Relaxed surfaces of AsTe3La3 (P213)

Miller indices refer to the conventional cell with roughly a = 9.5 Å. A slab's termination, or an adsorbate's site, needn't be the most stable one. Unless it was free, the lattice is the bulk crystal's, which may come from another functional.

A (211) slab (12 As, 36 La and 36 Te atoms), relaxed in r2SCAN+rVV10 with the first 28 atoms held:
84
Lattice="13.4649 0 0 0 16.491 0 0 0 28.5156" pbc="T T F"
Te 6.732 6.492 12.755
Te 0 2.311 12.922
Te 0 10.575 12.87
As 6.732 14.692 12.884
As 9.059 3.698 13.026
Te 11.171 7.808 13.007
Te 11.126 16.072 13.033
Te 9.17 11.989 13.091
Te 3.366 1.258 13.627
As 3.366 5.396 13.627
Te 3.366 9.559 13.627
Te 3.366 13.505 13.627
La 5.87 3.563 14.028
La 0.91 15.682 14.048
La 6.043 11.661 14.121
La 0.904 7.573 14.252
La 9.188 6.164 14.948
Te 7.661 0.995 15.034
Te 12.437 5.078 14.977
As 7.772 9.195 14.97
Te 12.392 13.305 14.951
La 10.788 2.076 15.068
La 9.195 14.557 15.145
La 10.961 10.185 15.176
La 5.139 7.573 15.446
La 4.959 15.682 15.543
La 1.766 3.563 15.594
La 1.6 11.661 15.698
La 1.679 14.572 8.403
Te 0.017 12.029 8.732
Te 4.582 13.654 8.967
Te 1.997 1.199 9.057
Te 4.741 5.265 9.187
Te 10.228 2.643 9.648
Te 9.909 6.831 9.617
As 2.044 9.206 9.571
Te 9.966 15.155 9.598
As 10.06 10.982 9.991
La 12.611 9.106 10.064
La 7.69 4.68 10.295
La 12.567 0.616 10.368
La 7.789 12.933 10.352
La 2.564 11.611 10.914
Te 5.773 2.101 10.97
Te 5.796 10.46 10.989
Te 0.812 6.251 11.106
La 3.86 7.58 11.073
La 2.754 3.601 11.167
As 1.022 14.73 11.206
La 11.82 13.053 11.347
La 4.187 15.706 11.33
La 8.572 9.068 11.642
La 11.537 4.817 11.659
La 8.462 0.724 11.762
Te 0.029 0.953 16.529
Te 6.715 5.111 16.704
As 0.057 9.147 16.736
As 2.266 14.692 16.831
Te 4.479 2.31 16.874
Te 2.478 6.477 16.943
Te 6.749 13.294 16.885
Te 4.389 10.591 16.987
As 10.228 16.467 17.565
La 7.558 10.159 17.665
Te 10.166 3.993 17.934
Te 10.009 7.934 17.851
Te 10.183 12.118 17.871
La 12.621 14.514 17.906
La 12.915 6.004 18.061
La 7.523 1.783 18.185
La 2.402 0.703 18.726
La 3.99 13.332 18.66
As 1.146 3.543 18.823
La 2.44 8.944 18.88
La 4.142 4.651 19.007
La 12.133 9.973 19.127
La 12.047 1.763 19.152
Te 1.156 11.927 19.284
Te 5.385 16.003 19.267
Te 5.555 7.853 19.36
La 7.999 5.786 19.466
As 6.501 3.583 20.285
Te 0.163 15.958 20.589
Te 0.192 7.673 20.694

A (110) slab (8 As, 24 La and 24 Te atoms), relaxed in r2SCAN+rVV10:
56
Lattice="9.5211 0 0 0 13.4649 0 0 0 28.9249" pbc="T T F"
Te 5.198 3.372 8.232
Te 0.683 10.404 8.163
La 3.523 11.864 8.226
La 2.242 2.86 8.96
La 7.324 9.441 9.095
Te 6.447 12.488 9.124
Te 4.195 8.966 9.19
Te 8.761 2.147 9.281
As 1.822 5.61 9.703
Te 7.915 6.639 10.195
La 4.769 5.685 10.391
La 9.511 12.623 10.437
As 2.956 0.001 10.454
La 1.293 8.221 10.8
La 5.852 1.731 10.929
La 9.388 4.212 11.813
As 7.851 10.157 11.839
La 4.841 10.955 11.926
Te 3.073 3.263 11.977
As 6.404 4.381 12.729
Te 8.765 1.044 12.842
Te 4.063 7.836 12.751
Te 1.698 10.975 12.811
La 7.217 7.57 13.411
Te 5.494 0.006 13.72
La 2.34 0.663 13.736
Te 0.775 6.725 13.715
La 8.424 11.697 14.434
La 3.663 5.134 14.491
La 7.101 2.703 15.189
Te 0.734 3.36 15.205
Te 5.536 10.106 15.21
La 2.457 9.261 15.514
Te 4.005 2.322 16.083
Te 6.458 5.856 16.114
Te 8.824 8.995 16.174
As 1.643 12.45 16.196
Te 7.833 0.103 16.948
La 0.081 5.876 16.999
As 3.091 6.675 17.086
La 4.627 12.619 17.112
La 1.092 1.635 17.996
La 6.053 8.611 18.125
As 7.717 3.365 18.47
La 4.751 4.208 18.488
La 0.008 11.146 18.534
Te 3.155 10.192 18.73
As 6.583 11.221 19.221
Te 4.001 1.219 19.644
Te 8.956 7.865 19.735
Te 1.686 4.343 19.801
La 2.563 7.39 19.83
La 7.002 0.506 19.965
La 8.283 4.967 20.699
Te 0.437 13.459 20.693
Te 5.444 6.427 20.762

A (100) slab (8 As, 24 La and 24 Te atoms), relaxed in r2SCAN+rVV10:
56
Lattice="9.5211 0 0 0 9.5211 0 0 0 34.6728" pbc="T T F"
La 1.334 8.841 8.012
Te 7.815 8.235 8.256
As 1.993 6.332 8.808
Te 4.032 0.698 9.155
Te 5.487 4.061 9.426
La 4.925 7.134 9.408
La 7.113 1.224 10.185
La 2.447 3.665 10.343
Te 0.751 0.715 10.807
Te 8.783 3.996 10.9
La 9.397 7.105 11.255
As 6.461 7.92 11.893
Te 3.077 6.487 12.035
La 3.658 0.134 12.523
La 5.896 4.852 12.571
Te 6.478 1.713 13.265
As 3.133 3.107 13.295
La 0.139 2.422 13.8
Te 8.8 5.497 14.239
Te 0.755 8.795 14.151
La 7.157 8.432 14.871
La 2.374 5.873 15.109
Te 4.033 8.819 15.648
Te 5.525 5.521 15.72
La 4.874 2.383 16.074
As 7.872 1.663 16.594
Te 1.714 3.035 16.659
La 8.42 4.642 17.344
La 1.101 9.402 17.329
Te 7.807 7.795 18.013
As 1.649 6.424 18.079
La 4.647 7.143 18.599
Te 3.996 0.761 18.953
Te 5.488 4.058 19.025
La 7.147 1.112 19.564
La 2.364 3.671 19.802
Te 0.722 0.737 20.434
Te 8.766 4.035 20.521
La 9.382 7.182 20.873
Te 3.043 6.474 21.408
As 6.388 7.868 21.378
La 3.625 0.092 22.102
La 5.863 4.895 22.15
Te 6.444 1.726 22.638
As 3.06 3.16 22.779
La 0.124 2.344 23.418
Te 0.738 8.757 23.772
Te 8.77 5.476 23.866
La 7.074 8.426 24.33
La 2.408 5.984 24.488
Te 4.034 8.821 25.247
La 4.596 2.374 25.264
Te 5.49 5.458 25.518
As 7.528 1.571 25.865
Te 1.706 3.474 26.417
La 8.187 4.081 26.661

A (211) slab (12 As, 36 La and 36 Te atoms), relaxed in r2SCAN+rVV10 with the first 36 atoms held:
84
Lattice="13.4649 0 0 0 16.491 0 0 0 27.2152" pbc="T T F"
Te 0 11.989 11.455
As 0 3.698 11.584
Te 6.732 7.808 11.621
Te 6.732 16.072 11.569
Te 4.394 5.078 11.733
As 2.326 9.195 11.726
Te 4.439 13.305 11.707
Te 2.438 0.995 11.79
Te 10.099 2.511 12.326
Te 10.099 6.755 12.326
As 10.099 10.893 12.326
Te 10.099 15.056 12.326
La 7.643 4.688 12.748
La 12.602 9.06 12.728
La 12.776 0.667 12.82
La 7.636 13.07 12.952
La 2.456 11.661 13.648
Te 5.66 2.311 13.65
Te 0.928 6.492 13.734
Te 5.705 10.575 13.677
As 1.04 14.692 13.669
La 2.462 3.563 13.844
La 4.056 7.573 13.768
La 4.229 15.682 13.876
La 11.872 13.07 14.146
La 11.692 4.688 14.242
La 8.499 9.06 14.294
La 8.332 0.667 14.397
Te 6.732 6.492 15.342
Te 0 2.311 15.508
Te 0 10.575 15.456
As 6.732 14.692 15.471
As 9.059 3.698 15.613
Te 11.171 7.808 15.594
Te 11.126 16.072 15.62
Te 9.17 11.989 15.677
Te 11.552 2.721 7.755
Te 8.776 6.874 7.894
Te 11.494 10.941 7.9
As 8.568 15.116 8.186
Te 3.246 4.1 8.336
Te 3.185 12.306 8.329
Te 3.52 8.079 8.384
As 3.537 16.458 8.742
La 5.81 14.495 8.86
La 5.988 5.972 8.965
La 0.946 10.175 8.987
La 0.924 2.075 9.091
La 9.416 0.939 9.54
La 10.416 13.344 9.556
La 10.557 4.85 9.704
Te 12.51 7.652 9.703
Te 12.53 15.977 9.717
La 9.539 9.2 9.836
Te 7.534 11.804 9.803
As 7.638 3.608 9.895
La 5.025 2.085 10.228
La 4.804 10.259 10.347
La 1.857 14.594 10.318
La 1.723 6.197 10.436
La 6.05 3.496 16.632
Te 3.259 13.437 16.61
La 0.749 15.648 16.569
Te 3.487 1.156 16.665
As 3.309 5.302 16.65
Te 3.459 9.452 16.69
La 0.745 7.474 16.839
La 6.171 11.49 16.777
La 9.179 6.172 17.461
La 10.867 2.174 17.551
As 7.865 9.013 17.613
La 9.199 14.463 17.586
La 10.842 10.164 17.742
La 5.419 15.426 17.901
Te 7.89 0.942 18.002
La 1.525 3.31 18.043
La 5.35 7.27 17.997
Te 12.288 5.031 18.061
Te 12.223 13.268 18.068
La 1.25 11.309 18.216
As 13.205 9.109 19.046
Te 13.312 0.889 19.214
Te 6.946 4.951 19.356
Te 6.968 13.15 19.411

A (311) slab (16 As, 48 La and 48 Te atoms), relaxed in r2SCAN+rVV10 with the first 49 atoms held:
112
Lattice="13.4649 0 0 6.7324 22.3289 0 0 0 28.9523" pbc="T T F"
Te 4.394 2.735 12.155
Te 12.437 13.9 12.155
Te 10.099 0.105 12.292
La 9.188 14.975 12.316
Te 6.732 5.443 12.52
La 15.231 12.3 12.499
La 19.508 20.532 12.458
As 2.326 6.791 12.865
As 7.772 17.956 12.865
Te 10.099 4.284 13.031
La 7.643 2.175 13.087
Te 13.465 9.59 13.084
La 5.139 16.275 13.052
La 10.961 18.895 13.24
Te 4.439 10.841 13.561
Te 12.392 22.006 13.561
La 12.602 6.483 13.828
As 10.099 8.359 13.752
Te 6.732 13.59 13.907
La 2.462 0.876 13.97
La 15.065 20.257 14.011
Te 14.393 3.78 14.371
Te 15.903 14.944 14.371
Te 10.099 12.458 14.476
La 11.692 1.915 14.558
La 4.056 4.838 14.593
As 13.465 17.642 14.638
La 7.636 10.393 14.747
Te 5.705 7.81 15.026
Te 17.859 18.974 15.026
La 15.921 8.885 15.187
Te 10.099 16.344 15.163
La 12.776 14.442 15.329
La 8.499 6.211 15.37
Te 6.732 21.682 15.391
As 9.059 0.701 15.735
As 14.505 11.866 15.735
La 11.872 10.185 15.922
Te 10.099 20.523 15.902
Te 6.732 3.5 15.955
La 7.643 18.414 15.957
La 4.229 12.805 16.111
Te 11.171 4.751 16.432
Te 5.66 15.916 16.432
As 3.366 2.269 16.622
La 5.87 0.393 16.699
Te 13.465 7.5 16.778
La 15.927 17.115 16.841
La 8.332 14.168 16.882
Te 11.26 0.962 7.872
Te 3.273 2.134 8.626
Te 8.74 5.179 8.659
La 0.622 0.452 9.234
Te 19.364 19.949 9.189
Te 3.545 6.238 9.37
Te 11.515 9.146 9.392
La 5.979 4.081 9.59
La 16.224 21.146 9.594
Te 7.104 15.195 9.863
La 8.344 18.151 10.043
As 7.678 1.585 10.071
La 10.494 2.89 10.136
Te 16.604 10.443 10.064
As 8.399 12.885 10.222
La 5.189 0.139 10.388
La 14.433 8.184 10.35
Te 12.502 5.603 10.564
Te 11.144 16.991 10.626
Te 13.545 19.749 10.82
La 9.499 7.081 11.028
La 5.553 12.577 10.953
La 1.732 4.099 11.125
As 16.766 14.557 11.217
Te 7.592 9.792 11.382
Te 9.206 21.016 11.358
Te 16.914 18.592 11.547
La 4.84 8.089 11.721
La 10.668 10.992 11.672
As 13.412 1.469 11.843
La 14.423 16.528 11.833
La 11.849 18.116 17.139
Te 9.21 8.869 17.207
Te 14.349 20.053 17.347
As 6.794 11.542 17.461
La 14.178 4.254 17.6
La 17.608 20.838 17.638
Te 3.435 6.233 17.742
La 1.608 0.083 17.921
La 9.192 2.714 17.937
Te 11.134 12.93 17.926
La 6.191 8.233 18.241
Te 12.313 1.598 18.317
Te 3.291 10.132 18.308
As 9.106 16.957 18.374
Te 13.426 15.716 18.526
As 7.886 5.639 18.591
La 14.294 12.393 18.571
La 5.404 3.931 18.671
La 10.848 6.727 18.956
Te 16.895 14.246 19.041
Te 7.04 19.836 18.958
As 17.146 18.38 19.124
La 6.007 16.828 19.411
La 9.144 11.024 19.522
Te 6.82 1.351 19.625
La 14.738 7.824 19.61
Te 12.272 9.818 19.812
La 5.388 11.968 19.96
La 10.606 15.3 19.959
As 13.228 5.506 20.058
Te 7.814 13.935 20.51
Te 6.908 9.424 21.108

A (221) slab (16 As, 48 La and 48 Te atoms), relaxed in r2SCAN+rVV10 with the first 58 atoms held:
112
Lattice="13.4649 0 0 6.7324 20.1973 0 0 0 30.5579" pbc="T T F"
Te 10.099 9.905 12.143
La 10.961 19.309 12.151
Te 6.732 14.896 12.307
La 11.692 12.789 12.45
Te 15.903 8.358 12.581
As 7.772 18.382 12.554
La 15.927 11.64 12.775
Te 3.366 2.15 12.866
La 14.369 16.643 12.905
La 1.766 5.167 13.142
Te 6.732 7.075 13.217
Te 5.66 10.506 13.34
Te 11.126 0.437 13.351
La 10.788 3.649 13.571
La 12.776 8.685 13.611
As 16.831 14.505 13.651
La 18.604 17.332 13.88
As 13.465 19.422 14.025
As 9.059 12.772 14.141
Te 7.661 2.747 14.167
La 9.188 15.895 14.287
La 0.91 0.705 14.404
Te 10.099 6.683 14.421
Te 4.439 4.895 14.927
La 8.332 9.595 14.899
Te 13.465 11.578 14.857
Te 12.437 15.024 14.937
La 5.87 13.24 15.038
La 4.229 8.089 15.325
Te 10.099 18.882 15.317
Te 13.465 3.676 15.48
La 4.959 1.568 15.624
As 14.505 7.161 15.728
Te 15.903 17.334 15.754
La 9.195 0.419 15.949
Te 16.831 11.126 16.04
La 7.636 5.422 16.079
La 15.231 14.143 16.316
Te 6.732 16.051 16.39
Te 11.126 9.414 16.524
Te 19.125 19.482 16.514
La 10.788 12.626 16.745
As 10.099 3.284 16.825
La 12.776 17.661 16.785
La 11.872 6.112 17.054
As 6.732 8.201 17.199
As 2.326 1.551 17.315
Te 7.661 11.724 17.341
La 2.456 4.674 17.46
La 14.375 9.682 17.578
Te 10.099 15.66 17.595
Te 6.732 0.358 18.031
Te 5.705 3.803 18.111
Te 17.904 13.872 18.101
La 8.332 18.572 18.072
La 12.602 2.019 18.211
Te 3.366 7.661 18.49
La 17.694 17.065 18.498
Te 14.313 4.643 7.974
Te 11.247 7.16 8.456
Te 5.829 16.7 8.675
Te 10.465 1.03 8.807
La 10.813 10.183 9.163
La 11.544 3.927 9.338
Te 9.076 19.626 9.33
Te 9.907 13.274 9.568
La 2.66 2.737 9.678
As 7.802 9.173 9.67
La 14.313 7.402 9.772
Te 4.445 11.674 10.045
Te 5.738 1.426 10.081
La 8.52 16.485 10.102
La 19.415 19.596 10.333
As 3.571 5.585 10.619
La 17.472 14.814 10.581
La 5.209 8.503 10.745
As 13.308 10.202 10.904
Te 14.391 13.964 11.009
As 9.016 3.995 11.1
La 9.286 6.975 11.122
La 7.617 11.817 11.184
Te 16.642 17.915 11.211
La 8.537 0.9 11.359
Te 13.491 2.502 11.546
Te 11.294 16.231 11.71
La 5.891 4.167 11.87
Te 12.449 6.009 11.853
Te 13.441 12.738 18.528
La 4.935 10.461 18.779
La 9.083 9.424 19.114
La 7.619 14.44 19.143
Te 9.115 6.03 19.194
As 14.638 16.259 19.246
La 8.549 2.841 19.358
Te 10.278 0.082 19.643
Te 13.417 4.723 19.59
La 6.047 6.589 19.792
La 4.246 1.66 19.872
Te 12.204 8.346 19.973
As 10.138 12.522 19.984
As 6.723 17.034 20.003
Te 11.067 18.486 20.141
La 11.897 15.148 20.183
As 15.591 10.487 20.482
La 15.713 13.516 20.501
La 14.209 18.986 20.606
La 15.041 7.333 20.922
Te 3.541 4.785 21.055
La 12.54 11.262 21.145
Te 6.661 9.357 21.201
Te 6.787 1.643 21.802
Te 13.468 13.882 22.663

A (311) slab (16 As, 48 La and 48 Te atoms), relaxed in r2SCAN+rVV10 with the first 49 atoms held:
112
Lattice="13.4649 0 0 6.7324 22.3289 0 0 0 28.9523" pbc="T T F"
Te 4.394 2.735 12.155
Te 12.437 13.9 12.155
Te 10.099 0.105 12.292
La 9.188 14.975 12.316
Te 6.732 5.443 12.52
La 15.231 12.3 12.499
La 19.508 20.532 12.458
As 2.326 6.791 12.865
As 7.772 17.956 12.865
Te 10.099 4.284 13.031
La 7.643 2.175 13.087
Te 13.465 9.59 13.084
La 5.139 16.275 13.052
La 10.961 18.895 13.24
Te 4.439 10.841 13.561
Te 12.392 22.006 13.561
La 12.602 6.483 13.828
As 10.099 8.359 13.752
Te 6.732 13.59 13.907
La 2.462 0.876 13.97
La 15.065 20.257 14.011
Te 14.393 3.78 14.371
Te 15.903 14.944 14.371
Te 10.099 12.458 14.476
La 11.692 1.915 14.558
La 4.056 4.838 14.593
As 13.465 17.642 14.638
La 7.636 10.393 14.747
Te 5.705 7.81 15.026
Te 17.859 18.974 15.026
La 15.921 8.885 15.187
Te 10.099 16.344 15.163
La 12.776 14.442 15.329
La 8.499 6.211 15.37
Te 6.732 21.682 15.391
As 9.059 0.701 15.735
As 14.505 11.866 15.735
La 11.872 10.185 15.922
Te 10.099 20.523 15.902
Te 6.732 3.5 15.955
La 7.643 18.414 15.957
La 4.229 12.805 16.111
Te 11.171 4.751 16.432
Te 5.66 15.916 16.432
As 3.366 2.269 16.622
La 5.87 0.393 16.699
Te 13.465 7.5 16.778
La 15.927 17.115 16.841
La 8.332 14.168 16.882
Te 11.317 1.008 7.869
Te 3.354 2.131 8.583
La 0.707 0.418 9.174
Te 19.398 19.956 9.151
Te 3.54 6.266 9.35
Te 11.438 9.076 9.427
La 16.298 21.133 9.558
La 5.76 4.011 9.674
Te 7.093 15.198 9.871
As 7.742 1.788 9.984
La 8.35 18.131 10.047
Te 16.584 10.43 10.063
As 8.418 12.867 10.228
La 5.292 0.139 10.388
La 10.883 2.668 10.418
La 14.41 8.177 10.381
Te 12.433 5.561 10.458
Te 11.162 17 10.628
Te 13.596 19.766 10.747
La 5.558 12.572 10.957
La 1.702 4.146 11.161
La 9.536 7.123 11.243
As 16.771 14.551 11.205
Te 9.253 21.028 11.313
Te 7.58 9.761 11.351
Te 16.939 18.596 11.518
La 10.641 11.051 11.645
La 4.83 8.103 11.747
As 13.421 1.498 11.76
La 14.439 16.523 11.84
La 11.843 18.129 17.133
Te 9.193 8.889 17.179
Te 14.352 20.042 17.314
As 6.797 11.558 17.439
La 17.591 20.863 17.623
Te 3.435 6.257 17.681
La 14.214 4.163 17.83
Te 11.128 12.955 17.922
La 9.115 2.771 17.973
La 1.637 0.273 18.174
Te 12.18 1.576 18.174
La 6.204 8.107 18.271
Te 3.283 10.144 18.305
As 9.113 16.964 18.372
Te 13.425 15.72 18.52
As 7.863 5.638 18.554
La 14.296 12.399 18.573
La 5.007 3.667 18.768
La 10.784 6.74 18.936
Te 7.015 19.864 18.903
Te 16.904 14.244 19.041
As 17.117 18.378 19.12
La 5.995 16.882 19.415
La 9.156 11.021 19.51
Te 6.864 1.272 19.591
La 14.72 7.815 19.617
Te 12.274 9.862 19.757
La 5.39 11.945 19.934
La 10.608 15.327 19.965
As 13.118 5.623 20.133
Te 2.383 2.583 20.18
Te 7.825 13.927 20.486
Te 6.943 9.425 21.092

A (310) slab (16 As, 48 La and 48 Te atoms), relaxed in r2SCAN+rVV10:
112
Lattice="9.5211 0 0 0 30.1083 0 0 0 27.4538" pbc="T T F"
Te 6.478 18.709 7.918
La 6.111 29.321 8.277
As 1.878 3.35 8.39
Te 9.029 28.008 8.389
Te 4.26 12.96 8.696
Te 3.199 0.153 8.787
Te 0.663 8.012 8.875
La 9.421 18.139 8.93
Te 5.338 23.048 8.889
La 4.639 3.175 8.996
Te 7.856 3.98 9.106
Te 8.82 21.718 9.2
La 2.412 21.903 9.152
Te 4.178 6.682 9.262
La 7.307 7.019 9.391
La 3.371 9.986 9.442
Te 0.71 11.664 9.389
As 7.735 15.62 9.377
La 4.811 16.398 9.423
La 8.245 24.841 9.36
Te 5.467 26.609 9.414
La 0.176 1.253 9.505
As 2.959 19.098 9.461
La 7.255 12.853 9.723
La 2.337 27.353 9.858
La 1.273 5.25 10.426
Te 1.681 15.881 10.352
As 6.564 0.923 10.48
La 5.826 20.296 10.57
As 1.533 24.72 10.819
Te 6.421 9.779 10.854
La 0.078 9.436 11.742
La 2.348 13.194 11.818
La 4.632 24.255 11.799
Te 8.728 19.047 11.862
Te 4.1 3.98 11.956
La 7.12 28.334 12.045
Te 0.711 29.08 12.028
As 7.84 6.465 12.189
Te 5.406 14.034 12.176
La 8.419 15.843 12.199
Te 2.982 21.479 12.161
La 3.657 0.776 12.299
Te 0.789 2.539 12.344
La 7.242 3.467 12.44
As 3.084 10.046 12.408
Te 5.425 17.594 12.393
Te 7.722 25.18 12.394
La 4.804 7.266 12.494
La 2.312 18.285 12.533
La 9.28 22.201 12.512
Te 8.76 12.619 12.608
Te 4.016 27.708 12.606
Te 1.697 6.825 13.367
As 6.357 21.997 13.358
La 1.081 26.266 13.689
La 5.842 11.369 13.765
Te 6.457 0.702 14.087
As 1.597 15.638 14.096
Te 8.776 9.927 14.848
Te 3.999 25.016 14.846
La 4.519 15.434 14.942
La 7.072 19.351 14.921
La 0.043 0.261 14.96
La 2.481 4.06 15.014
As 7.844 27.59 15.046
Te 5.549 4.988 15.11
Te 2.961 12.455 15.06
Te 0.664 20.042 15.061
La 8.418 6.751 15.154
As 3.08 1.062 15.265
Te 7.742 16.156 15.293
La 3.658 21.793 15.254
Te 0.646 23.602 15.278
Te 5.472 8.556 15.426
La 2.359 9.302 15.409
Te 8.861 3.547 15.497
Te 3.968 18.588 15.592
La 7.108 24.442 15.636
La 9.393 13.38 15.655
La 4.838 28.199 15.711
As 6.294 12.915 16.635
Te 1.66 27.856 16.6
La 1.065 17.34 16.884
La 6.034 2.277 17.027
As 1.804 6.604 16.974
Te 6.441 21.755 17.102
La 7.097 10.283 17.596
La 2.494 24.782 17.73
La 4.936 6.274 17.949
Te 0.707 11.027 18.04
As 7.72 18.537 17.992
La 0.051 21.237 18.031
La 8.131 27.649 18.012
La 2.546 0.508 18.062
La 3.485 12.795 18.094
As 2.974 22.015 18.077
Te 5.471 25.971 18.065
Te 8.939 0.845 18.192
Te 3.095 3.547 18.347
La 7.173 15.732 18.302
Te 4.06 15.918 18.254
La 9.4 4.352 18.458
La 4.661 19.496 18.524
Te 0.577 14.588 18.565
Te 5.423 29.623 18.578
Te 7.96 7.374 18.667
Te 9.02 24.676 18.758
As 6.639 4.177 19.064
Te 4.268 9.627 19.065
La 1.351 8.314 19.177
Te 1.717 18.926 19.535

A (221) slab (16 As, 48 La and 48 Te atoms), relaxed in r2SCAN+rVV10 with the first 65 atoms held:
112
Lattice="13.4649 0 0 6.7324 20.1973 0 0 0 31.3747" pbc="T T F"
La 14.375 9.682 12.047
Te 10.099 15.66 12.064
Te 6.732 0.358 12.5
La 8.332 18.572 12.542
Te 5.705 3.803 12.581
Te 17.904 13.872 12.57
La 12.602 2.019 12.681
Te 3.366 7.661 12.96
La 17.694 17.065 12.968
Te 13.465 12.652 13.123
La 4.959 10.544 13.267
Te 9.17 6.114 13.397
As 14.505 16.138 13.371
La 9.195 9.396 13.592
La 7.636 14.399 13.722
Te 16.831 20.103 13.683
La 8.499 2.923 13.959
Te 13.465 4.831 14.034
Te 12.392 8.262 14.157
Te 11.126 18.39 14.167
La 4.056 1.405 14.388
La 6.043 6.44 14.428
As 10.099 12.261 14.468
La 11.872 15.088 14.697
As 6.732 17.178 14.842
Te 0.928 0.503 14.984
As 15.791 10.527 14.958
La 15.921 13.651 15.103
Te 3.366 4.439 15.238
La 14.375 18.658 15.221
Te 11.171 2.651 15.744
La 15.065 7.351 15.715
Te 6.732 9.334 15.674
Te 5.705 12.78 15.754
La 12.602 10.995 15.854
La 10.961 5.845 16.142
Te 16.831 16.637 16.133
Te 6.732 1.432 16.297
La 18.424 19.521 16.441
As 7.772 4.917 16.545
Te 9.17 15.09 16.571
La 9.195 18.372 16.766
La 14.369 3.178 16.896
Te 10.099 8.882 16.857
La 8.499 11.899 17.133
Te 13.465 13.807 17.207
Te 4.394 7.17 17.341
Te 12.392 17.238 17.33
As 3.366 1.04 17.641
La 4.056 10.382 17.562
La 6.043 15.417 17.602
La 5.139 3.868 17.87
As 13.465 5.957 18.015
As 15.791 19.504 18.132
Te 14.393 9.48 18.158
La 9.188 2.43 18.277
La 7.643 7.438 18.395
Te 16.831 13.415 18.412
Te 6.732 18.311 18.847
Te 12.437 1.559 18.928
Te 11.171 11.628 18.917
La 15.065 16.328 18.889
La 12.602 19.972 19.028
Te 10.099 5.417 19.307
La 10.961 14.821 19.315
Te 11.525 0.665 7.726
La 10.634 3.487 8.479
Te 7.628 2.339 8.616
Te 9.732 6.609 8.638
La 0.892 0.78 9.212
Te 4.45 4.856 9.192
Te 12.536 14.54 9.45
Te 10.246 19.07 9.555
La 8.291 9.308 9.684
Te 13.482 3.753 9.858
La 3.777 7.89 9.889
Te 15.784 17.334 10.097
La 4.933 1.716 10.231
Te 16.657 11.031 10.296
La 9.441 0.288 10.42
As 14.514 7.178 10.418
La 7.583 5.176 10.519
Te 11.172 9.551 10.822
La 15.201 14.249 10.926
Te 19.218 19.216 10.978
La 12.692 17.44 11.245
As 10.098 3.254 11.369
La 11.889 6.225 11.404
La 10.823 12.676 11.439
Te 7.678 11.803 11.54
As 6.645 8.032 11.563
As 2.261 1.592 11.833
La 2.435 4.693 11.868
Te 6.732 10.403 19.283
La 11.594 8.242 19.68
As 7.761 13.795 19.678
La 1.835 0.523 20.004
Te 2.428 3.758 19.962
La 2.488 7.229 19.996
La 14.367 12.135 19.98
Te 6.77 2.421 20.311
Te 10.297 18.117 20.314
La 12.871 4.471 20.413
Te 5.542 6.098 20.616
As 3.48 10.159 20.737
As 13.524 14.768 20.796
La 5.219 12.583 20.948
As 8.981 8.598 21.07
La 8.981 11.503 21.268
Te 13.464 7.131 22
La 6.116 8.807 21.957
Te 6.741 11.555 23.477

A (201) slab (12 As, 36 La and 36 Te atoms), relaxed in r2SCAN+rVV10:
84
Lattice="9.5211 0 0 0 21.2898 0 0 0 28.2343" pbc="T T F"
Te 5.1 20.739 7.671
As 1.794 2.402 8.32
La 2.12 20.832 8.445
Te 7.751 3.457 8.539
Te 8.96 11.672 8.454
La 0.861 5.199 8.78
La 4.801 2.38 9.043
La 5.145 7.939 9.046
As 7.832 7.06 9.132
Te 8.698 20.063 9.06
La 3.558 16.478 9.173
Te 1.916 8.381 9.293
Te 5.515 11.002 9.662
La 2.31 11.656 9.676
Te 0.839 14.846 9.71
Te 6.505 16.929 9.937
Te 4.007 5.224 10.331
La 7.318 13.77 10.374
La 9.283 1.591 10.719
La 8.511 9.497 10.704
La 5.788 20.144 10.766
As 2.924 18.546 10.859
Te 4.107 14.009 11.144
La 9.494 17.607 11.112
Te 2.997 0.769 11.234
La 7.13 5.162 11.293
As 6.335 1.938 11.67
Te 0.755 4.553 11.878
Te 5.529 8.176 12.174
As 1.699 10.773 12.366
La 2.401 7.512 12.523
Te 8.755 20.159 12.782
Te 7.882 11.975 12.899
La 1.135 13.842 12.987
La 5.001 16.446 13.049
La 3.676 3.299 13.071
La 4.733 11.143 13.091
As 7.922 15.572 13.191
Te 8.831 7.548 13.409
La 2.336 20.143 13.729
Te 1.766 16.887 13.829
Te 5.473 19.451 13.953
Te 0.713 1.838 14.281
Te 6.526 4.403 14.405
La 7.096 1.147 14.506
Te 4.071 13.742 14.825
As 3.162 5.718 15.043
La 9.494 10.147 15.144
La 0.24 4.844 15.185
La 5.896 7.447 15.248
La 8.436 17.991 15.164
Te 3.122 9.315 15.335
Te 3.994 1.131 15.453
La 7.162 13.778 15.711
As 6.46 10.517 15.869
Te 0.769 13.114 16.06
Te 5.516 16.736 16.356
As 1.575 19.352 16.565
La 2.369 16.128 16.941
Te 7.758 20.52 17
La 4.733 3.683 17.122
Te 8.867 7.281 17.09
As 7.684 2.744 17.375
La 1.028 1.146 17.468
La 3.751 11.793 17.53
La 4.522 19.698 17.516
La 2.557 7.52 17.86
Te 8.768 16.066 17.904
Te 1.745 4.361 18.297
Te 5.599 6.443 18.524
La 7.07 9.633 18.558
Te 0.754 10.287 18.573
Te 6.676 12.909 18.942
La 8.318 4.812 19.061
As 3.072 14.23 19.103
Te 3.937 1.227 19.175
La 0.384 13.351 19.189
La 0.04 18.91 19.191
La 5.622 16.091 19.454
Te 2.99 17.833 19.696
La 6.881 0.457 19.789
Te 4.199 9.618 19.78
As 6.554 18.887 19.915
Te 0.339 0.55 20.563
